Relaxed structures: Pnma BaI2(100) on I41/a SrMoO4(001)

1 cell of BaI2(100) on 2 of SrMoO4(001), with [010] along [100]; the film is strained by +2.0% and +0.8% in the plane and −1.3% along its normal. The learned potential PET-MAD placed the film on the substrate, for up to three pairs of terminations. DFT then relaxed up to 6 Å on each side of the interface, with the rest of the substrate held and the rest of the film rigid, and the same atoms of each slab alone.

The interface (10 Ba, 20 I, 14 Mo, 56 O and 14 Sr atoms), relaxed in r2SCAN+rVV10:
114
Lattice="5.3917 0 0 0 10.7834 0 0 0 56" pbc="T T F"
O 4.553 1.185 6.92
O 0.833 4.214 6.918
O 4.553 6.576 6.92
O 0.833 9.606 6.918
Mo 5.388 0.002 7.907
Sr 2.691 2.696 7.887
Mo 5.388 5.394 7.907
Sr 2.691 8.088 7.887
O 1.288 0.849 8.828
O 4.1 4.542 8.827
O 1.288 6.241 8.828
O 4.1 9.933 8.827
O 4.12 1.903 9.846
O 1.27 3.488 9.847
O 4.12 7.295 9.846
O 1.27 8.88 9.847
Sr 2.694 0 10.813
Mo 5.391 2.695 10.805
Sr 2.694 5.392 10.813
Mo 5.391 8.087 10.805
O 0.76 1.437 11.793
O 4.63 3.954 11.792
O 0.76 6.829 11.793
O 4.63 9.346 11.792
O 3.457 1.424 12.814
O 1.934 3.968 12.814
O 3.457 6.816 12.814
O 1.934 9.359 12.814
Sr 0 0 13.794
Mo 2.696 2.696 13.794
Sr 0 5.392 13.794
Mo 2.696 8.088 13.794
O 1.424 1.934 14.774
O 3.968 3.457 14.774
O 1.424 7.326 14.774
O 3.968 8.849 14.774
O 3.968 0.761 15.787
O 1.424 4.63 15.787
O 3.968 6.153 15.787
O 1.424 10.022 15.787
Mo 2.696 0 16.767
Sr 0 2.696 16.767
Mo 2.696 5.392 16.767
Sr 0 8.088 16.767
O 1.934 1.272 17.747
O 3.457 4.12 17.747
O 1.934 6.663 17.747
O 3.457 9.511 17.747
O 4.63 1.272 18.761
O 0.761 4.12 18.761
O 4.63 6.663 18.761
O 0.761 9.512 18.761
Mo 0 0 19.741
Sr 2.696 2.696 19.741
Mo 0 5.392 19.741
Sr 2.696 8.088 19.741
O 1.272 0.761 20.721
O 4.12 4.63 20.721
O 1.272 6.153 20.721
O 4.12 10.022 20.721
O 4.158 7.306 21.724
O 1.244 8.857 21.701
O 4.115 1.951 21.756
O 1.28 3.45 21.76
Sr 2.686 0.021 22.705
Mo 0.002 2.698 22.731
Sr 2.705 5.366 22.727
Mo 0.006 8.095 22.713
O 4.559 9.357 23.637
O 0.772 1.444 23.715
O 4.658 3.964 23.731
O 0.811 6.832 23.693
O 1.777 9.365 24.53
O 3.511 6.758 24.619
O 3.479 1.381 24.781
O 1.988 4.023 24.901
Mo 2.655 8.099 25.466
Sr 0.016 5.451 25.646
Sr 0.01 10.769 25.662
Mo 2.712 2.645 25.79
O 3.847 8.966 26.37
O 1.499 7.424 26.606
O 1.453 1.882 26.733
O 3.943 3.277 26.895
I 4.341 6.35 28.526
I 4.569 10.517 28.932
Ba 4.341 3.014 29.699
Ba 1.723 8.222 29.843
I 1.666 4.757 30.771
I 1.822 0.49 31.827
I 4.438 7.681 32.302
I 4.449 3.337 33.318
Ba 4.446 10.76 34.215
Ba 1.751 5.368 34.267
I 1.752 8.729 35.163
I 1.753 2.267 36.206
I 4.446 5.904 36.66
I 4.443 10.232 37.712
Ba 4.446 2.808 38.603
Ba 1.749 8.2 38.659
I 1.749 4.839 39.553
I 1.748 0.516 40.607
I 4.447 7.664 41.053
I 4.449 3.337 42.1
Ba 1.751 5.368 43.049
Ba 4.446 10.76 42.998
I 1.752 8.729 43.945
I 1.747 2.368 45.059
I 4.449 5.93 45.592
I 4.451 10.149 46.501
Ba 1.751 8.183 47.3
Ba 4.441 2.763 47.629
I 1.745 5.024 48.791
I 1.735 0.808 49.099

The strained slab of Pnma BaI2(100) alone (10 Ba and 20 I atoms), relaxed in r2SCAN+rVV10:
30
Lattice="5.3917 0 0 0 10.7834 0 0 0 34.56" pbc="T T F"
I 4.488 6.151 6.828
I 4.488 10.401 7.187
Ba 1.792 8.133 8.282
Ba 4.494 2.803 8.584
I 1.799 4.737 9.413
I 1.798 0.504 10.352
I 4.49 7.704 10.872
I 4.496 3.314 11.96
Ba 1.798 5.346 12.91
Ba 4.493 10.738 12.858
I 1.799 8.706 13.806
I 1.799 2.244 14.849
I 4.493 5.881 15.303
I 4.49 10.209 16.355
Ba 4.493 2.785 17.246
Ba 1.796 8.177 17.302
I 1.795 4.816 18.196
I 1.795 0.493 19.25
I 4.493 7.641 19.696
I 4.496 3.314 20.743
Ba 4.493 10.738 21.64
Ba 1.798 5.346 21.692
I 1.799 8.706 22.588
I 1.793 2.345 23.702
I 4.496 5.907 24.235
I 4.498 10.126 25.144
Ba 1.797 8.16 25.943
Ba 4.487 2.74 26.272
I 1.791 5.002 27.434
I 1.782 0.785 27.742

The interface (10 Ba, 20 I, 14 Mo, 56 O and 14 Sr atoms), relaxed in r2SCAN+rVV10:
114
Lattice="5.3917 0 0 0 10.7834 0 0 0 56" pbc="T T F"
O 4.553 1.185 6.79
O 0.833 4.214 6.788
O 4.553 6.576 6.79
O 0.833 9.606 6.788
Mo 5.388 0.002 7.777
Sr 2.691 2.696 7.758
Mo 5.388 5.394 7.777
Sr 2.691 8.088 7.758
O 1.288 0.849 8.698
O 4.1 4.542 8.697
O 1.288 6.241 8.698
O 4.1 9.933 8.697
O 4.12 1.903 9.716
O 1.27 3.488 9.717
O 4.12 7.295 9.716
O 1.27 8.88 9.717
Sr 2.694 0 10.684
Mo 5.391 2.695 10.675
Sr 2.694 5.392 10.684
Mo 5.391 8.087 10.675
O 0.76 1.437 11.663
O 4.63 3.954 11.663
O 0.76 6.829 11.663
O 4.63 9.346 11.663
O 3.457 1.424 12.685
O 1.934 3.968 12.685
O 3.457 6.816 12.685
O 1.934 9.359 12.685
Sr 0 0 13.665
Mo 2.696 2.696 13.665
Sr 0 5.392 13.665
Mo 2.696 8.088 13.665
O 1.424 1.934 14.645
O 3.968 3.457 14.645
O 1.424 7.326 14.645
O 3.968 8.849 14.645
O 3.968 0.761 15.658
O 1.424 4.63 15.658
O 3.968 6.153 15.658
O 1.424 10.022 15.658
Mo 2.696 0 16.638
Sr 0 2.696 16.638
Mo 2.696 5.392 16.638
Sr 0 8.088 16.638
O 1.934 1.272 17.618
O 3.457 4.12 17.618
O 1.934 6.663 17.618
O 3.457 9.511 17.618
O 4.63 1.272 18.631
O 0.761 4.12 18.631
O 4.63 6.663 18.631
O 0.761 9.512 18.631
Mo 0 0 19.611
Sr 2.696 2.696 19.611
Mo 0 5.392 19.611
Sr 2.696 8.088 19.611
O 1.272 0.761 20.591
O 4.12 4.63 20.591
O 1.272 6.153 20.591
O 4.12 10.022 20.591
O 4.122 1.915 21.612
O 1.227 3.442 21.554
O 4.138 7.351 21.606
O 1.29 8.858 21.65
Sr 2.692 5.397 22.529
Mo 5.39 2.684 22.581
Mo 0.006 8.095 22.606
Sr 2.714 10.778 22.654
O 0.737 1.374 23.544
O 4.549 3.938 23.516
O 0.796 6.832 23.565
O 4.669 9.368 23.611
O 1.761 3.92 24.301
O 3.519 6.761 24.503
O 3.431 1.46 24.674
O 1.999 9.336 24.85
Sr 5.375 5.33 25.431
Mo 2.582 2.835 25.464
Sr 0.049 0.022 25.552
Mo 2.703 7.88 25.634
O 3.603 3.942 26.358
O 1.244 2.287 26.488
O 1.512 6.934 26.507
O 3.945 8.351 26.791
I 3.88 1.177 28.059
I 1.188 9.614 28.659
Ba 1.195 2.28 29.596
Ba 3.885 7.983 29.597
I 3.917 4.595 30.129
I 3.905 0.125 31.722
I 1.208 7.228 32.038
I 1.214 2.986 33.034
Ba 1.211 10.409 33.932
Ba 3.908 5.017 33.983
I 3.909 8.378 34.879
I 3.909 1.915 35.922
I 1.211 5.553 36.376
I 1.208 9.88 37.428
Ba 1.211 2.457 38.32
Ba 3.906 7.848 38.375
I 3.905 4.488 39.269
I 3.904 0.165 40.324
I 1.212 7.312 40.769
I 1.214 2.986 41.816
Ba 1.211 10.409 42.714
Ba 3.908 5.017 42.766
I 3.909 8.378 43.661
I 3.912 1.894 44.547
I 1.212 5.615 45.112
I 1.21 9.981 46.354
Ba 1.216 2.603 46.769
Ba 3.92 7.479 47.215
I 3.915 3.974 48.34
I 1.223 7.169 49.248

The strained slab of Pnma BaI2(100) alone (10 Ba and 20 I atoms), relaxed in r2SCAN+rVV10:
30
Lattice="5.3917 0 0 0 10.7834 0 0 0 35.84" pbc="T T F"
I 3.92 1.76 7.02
I 1.222 9.342 7.948
Ba 1.225 2.043 9.044
Ba 3.918 7.95 9.475
I 3.917 4.553 9.921
I 3.916 0.186 11.155
I 1.222 7.246 11.719
I 1.221 2.955 12.605
Ba 1.218 10.378 13.502
Ba 3.915 4.986 13.554
I 3.916 8.347 14.45
I 3.916 1.884 15.493
I 1.218 5.522 15.947
I 1.215 9.849 16.999
Ba 1.218 2.426 17.89
Ba 3.913 7.817 17.946
I 3.912 4.457 18.84
I 3.912 0.134 19.894
I 1.219 7.281 20.34
I 1.221 2.955 21.387
Ba 3.915 4.986 22.336
Ba 1.218 10.378 22.285
I 3.916 8.347 23.232
I 3.919 1.863 24.118
I 1.219 5.584 24.683
I 1.217 9.95 25.925
Ba 1.223 2.572 26.34
Ba 3.927 7.448 26.785
I 3.922 3.943 27.911
I 1.23 7.138 28.819
